Relaxed structures: F-43m SiC(100) on Fm-3m BaSe(100)

10 cells of SiC(100) on 4 of BaSe(100), with [02-1] along [011]; the film is strained by −3.9% and −3.9% in the plane and +2.8% along its normal. The learned potential PET-MAD placed the film on the substrate, for up to three pairs of terminations. DFT then relaxed up to 6 Å on each side of the interface, with the rest of the substrate held and the rest of the film rigid, and the same atoms of each slab alone.

The interface (24 Ba, 90 C, 24 Se and 90 Si atoms), relaxed in r2SCAN+rVV10:
228
Lattice="9.3468 0 0 0 9.3468 0 0 0 51.84" pbc="T T F"
Se 0.002 0.005 6.513
Se 4.675 0.005 6.513
Ba 2.339 2.341 6.536
Ba 7.012 2.341 6.536
Se 0.002 4.679 6.513
Se 4.675 4.679 6.513
Ba 2.339 7.014 6.536
Ba 7.012 7.014 6.536
Ba 0.003 0.005 9.766
Ba 4.677 0.005 9.766
Se 2.338 2.343 9.771
Se 7.012 2.343 9.771
Ba 0.003 4.679 9.766
Ba 4.677 4.679 9.766
Se 2.338 7.017 9.771
Se 7.012 7.017 9.771
Se 0 0 13.086
Se 4.673 0 13.086
Ba 2.337 2.337 13.086
Ba 7.01 2.337 13.086
Se 0 4.673 13.086
Se 4.673 4.673 13.086
Ba 2.337 7.01 13.086
Ba 7.01 7.01 13.086
Ba 0 0 16.391
Ba 4.673 0 16.391
Se 2.337 2.337 16.391
Se 7.01 2.337 16.391
Ba 0 4.673 16.391
Ba 4.673 4.673 16.391
Se 2.337 7.01 16.391
Se 7.01 7.01 16.391
Ba 2.354 2.371 19.568
Ba 2.364 6.964 19.631
Se 0.072 0.037 19.75
Se 4.773 4.635 19.659
Se 9.29 4.603 19.712
Se 4.636 0.016 19.753
Ba 7.011 2.252 19.821
Ba 7.048 7.057 19.76
Se 2.407 6.607 22.63
Ba 4.914 4.544 23.033
Ba 9.156 4.894 23.092
Ba 0.34 9.155 23.249
Se 6.998 1.955 23.285
Se 7.109 7.304 23.327
Ba 4.446 9.09 23.284
Se 2.609 3.015 24.765
C 5.947 1.979 25.04
C 8.145 7.317 25.068
C 2.389 9.095 25.126
C 4.393 5.846 25.24
C 0.792 3.635 25.259
Si 5.649 0.426 26.227
Si 6.6 3.339 26.2
Si 7.515 5.96 26.238
Si 8.5 8.887 26.242
Si 2.732 1.085 26.27
Si 0.065 2.219 26.289
Si 3.846 4.497 26.329
Si 1.073 5.207 26.331
Si 4.764 7.258 26.316
Si 1.925 7.778 26.278
C 7.993 2.791 27.337
C 4.249 0.952 27.351
C 1.459 1.783 27.425
C 5.197 3.761 27.359
C 8.932 5.566 27.383
C 6.159 6.555 27.384
C 0.504 8.335 27.395
C 7.074 9.343 27.358
C 2.429 4.68 27.468
C 3.337 7.487 27.478
Si 0.978 0.398 28.524
Si 7.526 1.395 28.475
Si 4.72 2.345 28.468
Si 1.941 3.225 28.502
Si 8.484 4.166 28.488
Si 5.673 5.157 28.505
Si 0.035 6.968 28.513
Si 6.628 7.948 28.5
Si 3.79 8.9 28.533
Si 2.89 6.083 28.569
C 8.92 0.912 29.618
C 6.127 1.866 29.597
C 3.34 2.785 29.627
C 0.532 3.706 29.616
C 7.079 4.654 29.61
C 1.451 6.524 29.64
C 8.001 7.457 29.637
C 5.214 8.414 29.621
C 4.29 5.597 29.655
C 2.388 9.332 29.651
Si 5.673 0.465 30.733
Si 2.864 1.389 30.744
Si 0.058 2.311 30.734
Si 6.602 3.256 30.729
Si 3.804 4.188 30.743
Si 0.993 5.114 30.737
Si 7.536 6.054 30.738
Si 4.744 7.009 30.744
Si 1.927 7.925 30.748
Si 8.469 8.862 30.741
C 4.267 0.919 31.857
C 1.463 1.853 31.857
C 8.006 2.788 31.857
C 5.202 3.723 31.857
C 2.398 4.657 31.857
C 8.941 5.592 31.857
C 6.137 6.527 31.857
C 3.332 7.461 31.857
C 0.528 8.396 31.857
C 7.071 9.331 31.857
Si 0.996 0.451 32.974
Si 7.538 1.386 32.974
Si 4.734 2.321 32.974
Si 1.93 3.255 32.974
Si 8.473 4.19 32.974
Si 5.669 5.125 32.974
Si 2.865 6.059 32.974
Si 0.061 6.994 32.974
Si 6.604 7.929 32.974
Si 3.8 8.863 32.974
C 8.941 0.919 34.092
C 6.137 1.853 34.092
C 3.332 2.788 34.092
C 0.528 3.723 34.092
C 7.071 4.657 34.092
C 4.267 5.592 34.092
C 1.463 6.527 34.092
C 8.006 7.461 34.092
C 5.202 8.396 34.092
C 2.398 9.331 34.092
Si 5.669 0.451 35.21
Si 2.865 1.386 35.21
Si 0.061 2.321 35.21
Si 6.604 3.255 35.21
Si 3.8 4.19 35.21
Si 0.996 5.125 35.21
Si 7.538 6.059 35.21
Si 4.734 6.994 35.21
Si 1.93 7.929 35.21
Si 8.473 8.863 35.21
C 4.267 0.919 36.328
C 1.463 1.853 36.328
C 8.006 2.788 36.328
C 5.202 3.723 36.328
C 2.398 4.657 36.328
C 8.941 5.592 36.328
C 6.137 6.527 36.328
C 3.332 7.461 36.328
C 0.528 8.396 36.328
C 7.071 9.331 36.328
Si 0.996 0.451 37.445
Si 7.538 1.386 37.445
Si 4.734 2.321 37.445
Si 1.93 3.255 37.445
Si 8.473 4.19 37.445
Si 5.669 5.125 37.445
Si 2.865 6.059 37.445
Si 0.061 6.994 37.445
Si 6.604 7.929 37.445
Si 3.8 8.863 37.445
C 8.941 0.919 38.563
C 6.137 1.853 38.563
C 3.332 2.788 38.563
C 0.528 3.723 38.563
C 7.071 4.657 38.563
C 4.267 5.592 38.563
C 1.463 6.527 38.563
C 8.006 7.461 38.563
C 5.202 8.396 38.563
C 2.398 9.331 38.563
Si 5.671 0.451 39.675
Si 2.866 1.386 39.675
Si 0.063 2.32 39.675
Si 6.605 3.255 39.675
Si 3.801 4.19 39.675
Si 0.997 5.124 39.675
Si 7.54 6.059 39.675
Si 4.736 6.994 39.675
Si 1.932 7.928 39.675
Si 8.475 8.863 39.675
C 4.268 0.919 40.794
C 1.466 1.855 40.793
C 8.007 2.788 40.794
C 5.204 3.724 40.793
C 2.399 4.657 40.794
C 8.943 5.594 40.793
C 6.138 6.527 40.794
C 3.335 7.463 40.793
C 0.53 8.396 40.794
C 7.074 9.332 40.793
Si 0.998 0.449 41.903
Si 7.543 1.39 41.907
Si 4.736 2.318 41.903
Si 1.935 3.26 41.907
Si 8.475 4.187 41.903
Si 5.673 5.129 41.907
Si 2.867 6.057 41.903
Si 0.065 6.998 41.907
Si 6.606 7.926 41.903
Si 3.804 8.868 41.907
C 8.947 0.916 43.031
C 6.135 1.854 43.032
C 3.339 2.785 43.031
C 0.527 3.724 43.032
C 7.078 4.655 43.031
C 4.266 5.593 43.032
C 1.47 6.524 43.031
C 8.004 7.462 43.032
C 5.208 8.394 43.031
C 2.396 9.332 43.032
Si 5.859 0.389 44.135
Si 2.683 1.447 44.137
Si 0.251 2.258 44.135
Si 6.422 3.317 44.137
Si 3.99 4.128 44.135
Si 0.814 5.186 44.137
Si 7.728 5.997 44.135
Si 4.553 7.056 44.137
Si 2.12 7.866 44.135
Si 8.291 8.925 44.137
C 7.09 0.032 45.297
C 1.482 1.901 45.297
C 5.221 3.77 45.297
C 8.96 5.64 45.297
C 3.352 7.509 45.297

The interface (24 Ba, 90 C, 24 Se and 90 Si atoms), relaxed in r2SCAN+rVV10:
228
Lattice="9.3468 0 0 0 9.3468 0 0 0 53.76" pbc="T T F"
Se 0.002 0.005 6.634
Se 4.675 0.005 6.634
Se 0.002 4.679 6.634
Se 4.675 4.679 6.634
Ba 2.339 2.341 6.657
Ba 7.012 2.341 6.657
Ba 2.339 7.014 6.657
Ba 7.012 7.014 6.657
Ba 0.003 0.005 9.886
Ba 4.677 0.005 9.886
Se 2.338 2.343 9.892
Se 7.012 2.343 9.892
Ba 0.003 4.679 9.886
Ba 4.677 4.679 9.886
Se 2.338 7.017 9.892
Se 7.012 7.017 9.892
Se 0 0 13.207
Se 4.673 0 13.207
Ba 2.337 2.337 13.207
Ba 7.01 2.337 13.207
Se 0 4.673 13.207
Se 4.673 4.673 13.207
Ba 2.337 7.01 13.207
Ba 7.01 7.01 13.207
Ba 0 0 16.512
Ba 4.673 0 16.512
Se 2.337 2.337 16.512
Se 7.01 2.337 16.512
Ba 0 4.673 16.512
Ba 4.673 4.673 16.512
Se 2.337 7.01 16.512
Se 7.01 7.01 16.512
Ba 7.015 7.003 19.687
Ba 2.34 2.329 19.832
Se 9.313 4.692 19.831
Ba 2.339 7.001 19.811
Se 4.713 9.311 19.829
Ba 7.015 2.327 19.872
Se 4.713 4.694 19.852
Se 9.318 9.311 19.858
Se 2.343 6.992 22.94
Se 2.349 2.323 23.046
Se 7.017 2.317 23.08
Ba 0.06 0.066 23.223
Ba 4.638 4.581 23.205
Ba 0.107 4.662 23.198
Ba 4.579 9.325 23.194
Se 7.035 6.985 24.395
Si 3.317 5.11 26.237
Si 1.443 8.851 26.234
Si 5.064 0.853 26.315
Si 9.025 3.723 26.314
Si 7.041 6.962 26.707
C 8.489 6.44 27.596
C 5.594 7.477 27.6
C 5.974 1.094 27.882
C 4.385 1.593 27.855
C 0.357 2.979 27.854
C 8.115 3.479 27.881
C 4.101 4.806 27.876
C 2.542 5.339 27.864
C 2.199 8.581 27.864
C 0.64 9.112 27.872
Si 0.497 1.368 28.82
Si 7.045 2.287 28.816
Si 4.245 3.204 28.821
Si 8.052 5.107 28.808
Si 5.122 6.098 28.772
Si 2.372 6.96 28.829
Si 8.966 7.82 28.768
Si 6.035 8.812 28.808
Si 3.304 0.41 28.856
Si 1.439 4.162 28.854
C 8.419 1.741 29.949
C 5.67 2.83 29.95
C 6.563 5.544 29.864
C 7.526 8.375 29.861
C 1.917 0.958 29.96
C 2.824 3.613 29.96
C 0.065 4.674 29.989
C 3.782 6.557 29.971
C 0.959 7.36 29.969
C 4.677 9.245 29.991
Si 5.179 1.365 31.043
Si 8.91 3.207 31.041
Si 3.308 5.089 31.038
Si 7.045 6.96 31.003
Si 1.433 8.828 31.037
Si 7.971 0.379 31.064
Si 2.371 2.285 31.118
Si 6.119 4.192 31.065
Si 0.506 6.024 31.119
Si 4.236 7.894 31.12
C 6.572 0.878 32.172
C 3.789 1.817 32.19
C 0.953 2.754 32.189
C 7.518 3.692 32.172
C 4.705 4.631 32.173
C 1.922 5.549 32.19
C 8.426 6.499 32.178
C 5.663 7.419 32.178
C 2.819 8.369 32.19
C 0.038 9.286 32.173
Si 3.306 0.416 33.295
Si 0.502 1.351 33.295
Si 7.045 2.285 33.295
Si 4.241 3.22 33.295
Si 1.437 4.155 33.295
Si 7.979 5.089 33.295
Si 5.176 6.024 33.295
Si 2.371 6.959 33.295
Si 8.914 7.893 33.295
Si 6.11 8.828 33.295
C 1.904 0.883 34.413
C 8.447 1.818 34.413
C 5.643 2.753 34.413
C 2.839 3.687 34.413
C 0.035 4.622 34.413
C 6.577 5.557 34.413
C 3.773 6.491 34.413
C 0.969 7.426 34.413
C 7.512 8.361 34.413
C 4.708 9.295 34.413
Si 7.979 0.416 35.531
Si 5.176 1.351 35.531
Si 2.371 2.285 35.531
Si 8.914 3.22 35.531
Si 6.11 4.155 35.531
Si 3.306 5.089 35.531
Si 0.502 6.024 35.531
Si 7.045 6.959 35.531
Si 4.241 7.893 35.531
Si 1.437 8.828 35.531
C 6.577 0.883 36.648
C 3.773 1.818 36.648
C 0.969 2.753 36.648
C 7.512 3.687 36.648
C 4.708 4.622 36.648
C 1.904 5.557 36.648
C 8.447 6.491 36.648
C 5.643 7.426 36.648
C 2.839 8.361 36.648
C 0.035 9.295 36.648
Si 3.306 0.416 37.766
Si 0.502 1.351 37.766
Si 7.045 2.285 37.766
Si 4.241 3.22 37.766
Si 1.437 4.155 37.766
Si 7.979 5.089 37.766
Si 5.176 6.024 37.766
Si 2.371 6.959 37.766
Si 8.914 7.893 37.766
Si 6.11 8.828 37.766
C 1.904 0.883 38.884
C 8.447 1.818 38.884
C 5.643 2.753 38.884
C 2.839 3.687 38.884
C 0.035 4.622 38.884
C 6.577 5.557 38.884
C 3.773 6.491 38.884
C 0.969 7.426 38.884
C 7.512 8.361 38.884
C 4.708 9.295 38.884
Si 7.979 0.416 40.002
Si 5.176 1.351 40.002
Si 2.371 2.285 40.002
Si 8.914 3.22 40.002
Si 6.11 4.155 40.002
Si 3.306 5.089 40.002
Si 0.502 6.024 40.002
Si 7.045 6.959 40.002
Si 4.241 7.893 40.002
Si 1.437 8.828 40.002
C 6.573 0.87 41.115
C 3.779 1.834 41.115
C 0.965 2.739 41.115
C 7.518 3.703 41.115
C 4.703 4.609 41.115
C 1.909 5.572 41.115
C 8.442 6.478 41.115
C 5.648 7.442 41.115
C 2.834 8.347 41.115
C 0.04 9.311 41.115
Si 3.308 0.416 42.194
Si 7.046 2.286 42.194
Si 1.438 4.155 42.194
Si 5.177 6.024 42.194
Si 8.916 7.894 42.194
Si 0.503 1.352 42.268
Si 4.242 3.221 42.268
Si 7.981 5.09 42.268
Si 2.373 6.96 42.268
Si 6.112 8.829 42.268
C 1.973 0.862 43.353
C 8.382 1.84 43.352
C 5.711 2.731 43.353
C 2.774 3.71 43.352
C 0.103 4.6 43.353
C 6.512 5.579 43.352
C 3.842 6.47 43.353
C 0.904 7.448 43.352
C 7.581 8.339 43.353
C 4.643 9.318 43.352
Si 7.982 0.417 44.487
Si 5.176 1.352 44.486
Si 2.374 2.286 44.487
Si 8.915 3.221 44.486
Si 6.112 4.156 44.487
Si 3.306 5.091 44.486
Si 0.504 6.025 44.487
Si 7.045 6.96 44.486
Si 4.243 7.894 44.487
Si 1.437 8.829 44.486
C 6.376 0.277 45.465
C 0.24 0.557 45.469
C 0.768 2.147 45.465
C 3.979 2.426 45.469
C 4.507 4.016 45.465
C 7.718 4.296 45.469
C 8.246 5.885 45.465
C 2.11 6.165 45.469
C 2.638 7.755 45.465
C 5.848 8.034 45.469
Si 0.48 1.365 47.129
Si 4.218 3.235 47.129
Si 7.957 5.104 47.129
Si 2.349 6.973 47.129
Si 6.088 8.843 47.129

The strained slab of F-43m SiC(100) alone (90 C and 90 Si atoms), relaxed in r2SCAN+rVV10:
180
Lattice="9.3468 0 0 0 9.3468 0 0 0 34.56" pbc="T T F"
Si 5.178 1.352 6.798
Si 8.917 3.221 6.798
Si 3.309 5.09 6.798
Si 7.047 6.959 6.798
Si 1.439 8.829 6.798
C 5.954 1.089 8.467
C 4.401 1.607 8.467
C 0.346 2.958 8.467
C 8.141 3.476 8.467
C 4.085 4.828 8.467
C 2.533 5.345 8.467
C 7.824 6.697 8.467
C 6.271 7.215 8.468
C 2.215 8.567 8.467
C 0.663 9.084 8.467
Si 3.309 0.413 9.444
Si 0.504 1.348 9.443
Si 7.047 2.282 9.444
Si 4.243 3.217 9.444
Si 1.439 4.152 9.444
Si 7.982 5.087 9.444
Si 5.178 6.021 9.444
Si 2.373 6.956 9.443
Si 8.917 7.891 9.444
Si 6.112 8.826 9.443
C 1.93 0.952 10.577
C 8.425 1.744 10.578
C 5.669 2.821 10.578
C 2.817 3.613 10.578
C 0.061 4.69 10.577
C 6.557 5.483 10.578
C 3.799 6.56 10.577
C 0.948 7.352 10.578
C 7.538 8.43 10.577
C 4.687 9.222 10.578
Si 7.981 0.414 11.739
Si 5.178 1.348 11.657
Si 2.373 2.282 11.739
Si 8.916 3.217 11.657
Si 6.112 4.152 11.739
Si 3.308 5.087 11.657
Si 0.504 6.021 11.738
Si 7.047 6.957 11.657
Si 4.243 7.891 11.738
Si 1.439 8.826 11.657
C 6.564 0.886 12.812
C 3.791 1.81 12.812
C 0.956 2.756 12.812
C 7.53 3.68 12.812
C 4.694 4.625 12.812
C 1.922 5.549 12.812
C 8.433 6.494 12.812
C 5.66 7.419 12.812
C 2.825 8.364 12.812
C 0.052 9.288 12.812
Si 3.308 0.414 13.927
Si 0.504 1.348 13.927
Si 7.047 2.283 13.927
Si 4.243 3.218 13.927
Si 1.438 4.152 13.927
Si 7.981 5.087 13.927
Si 5.177 6.022 13.927
Si 2.373 6.957 13.927
Si 8.916 7.891 13.927
Si 6.112 8.826 13.927
C 1.906 0.881 15.045
C 8.449 1.816 15.045
C 5.645 2.75 15.045
C 2.841 3.685 15.045
C 0.036 4.62 15.045
C 6.579 5.554 15.045
C 3.775 6.489 15.045
C 0.971 7.424 15.045
C 7.514 8.358 15.045
C 4.71 9.293 15.045
Si 7.981 0.414 16.163
Si 5.177 1.348 16.163
Si 2.373 2.283 16.163
Si 8.916 3.218 16.163
Si 6.112 4.152 16.163
Si 3.308 5.087 16.163
Si 0.504 6.022 16.163
Si 7.047 6.957 16.163
Si 4.243 7.891 16.163
Si 1.438 8.826 16.163
C 6.579 0.881 17.28
C 3.775 1.816 17.28
C 0.971 2.75 17.28
C 7.514 3.685 17.28
C 4.71 4.62 17.28
C 1.906 5.554 17.28
C 8.449 6.489 17.28
C 5.645 7.424 17.28
C 2.841 8.358 17.28
C 0.036 9.293 17.28
Si 3.308 0.414 18.398
Si 0.504 1.348 18.398
Si 7.047 2.283 18.398
Si 4.243 3.218 18.398
Si 1.438 4.152 18.398
Si 7.981 5.087 18.398
Si 5.177 6.022 18.398
Si 2.373 6.957 18.398
Si 8.916 7.891 18.398
Si 6.112 8.826 18.398
C 1.906 0.881 19.516
C 8.449 1.816 19.516
C 5.645 2.75 19.516
C 2.841 3.685 19.516
C 0.036 4.62 19.516
C 6.579 5.554 19.516
C 3.775 6.489 19.516
C 0.971 7.424 19.516
C 7.514 8.358 19.516
C 4.71 9.293 19.516
Si 7.981 0.414 20.633
Si 5.177 1.348 20.633
Si 2.373 2.283 20.633
Si 8.916 3.218 20.633
Si 6.112 4.152 20.633
Si 3.308 5.087 20.633
Si 0.504 6.022 20.633
Si 7.047 6.957 20.633
Si 4.243 7.891 20.633
Si 1.438 8.826 20.633
C 6.575 0.868 21.747
C 3.781 1.831 21.747
C 0.967 2.737 21.747
C 7.519 3.701 21.747
C 4.705 4.606 21.747
C 1.911 5.57 21.747
C 8.444 6.476 21.747
C 5.65 7.439 21.747
C 2.836 8.345 21.747
C 0.042 9.309 21.747
Si 3.309 0.414 22.826
Si 7.048 2.284 22.826
Si 1.44 4.153 22.826
Si 5.179 6.022 22.826
Si 8.918 7.892 22.826
Si 0.505 1.35 22.899
Si 4.244 3.219 22.899
Si 7.983 5.088 22.899
Si 2.375 6.958 22.899
Si 6.113 8.827 22.899
C 1.974 0.859 23.984
C 8.384 1.838 23.984
C 5.713 2.729 23.984
C 2.776 3.707 23.984
C 0.105 4.598 23.984
C 6.514 5.577 23.984
C 3.844 6.467 23.984
C 0.906 7.446 23.984
C 7.582 8.337 23.984
C 4.645 9.316 23.984
Si 7.984 0.415 25.119
Si 5.178 1.35 25.118
Si 2.376 2.284 25.119
Si 8.916 3.219 25.118
Si 6.114 4.153 25.119
Si 3.308 5.088 25.118
Si 0.506 6.023 25.119
Si 7.047 6.958 25.118
Si 4.245 7.892 25.119
Si 1.439 8.827 25.118
C 6.378 0.275 26.097
C 0.242 0.555 26.101
C 0.77 2.144 26.097
C 3.981 2.424 26.101
C 4.509 4.014 26.097
C 7.719 4.293 26.101
C 8.247 5.883 26.097
C 2.111 6.163 26.101
C 2.639 7.753 26.097
C 5.85 8.032 26.101
Si 0.481 1.363 27.76
Si 4.22 3.232 27.76
Si 7.959 5.102 27.76
Si 2.351 6.971 27.76
Si 6.09 8.841 27.76
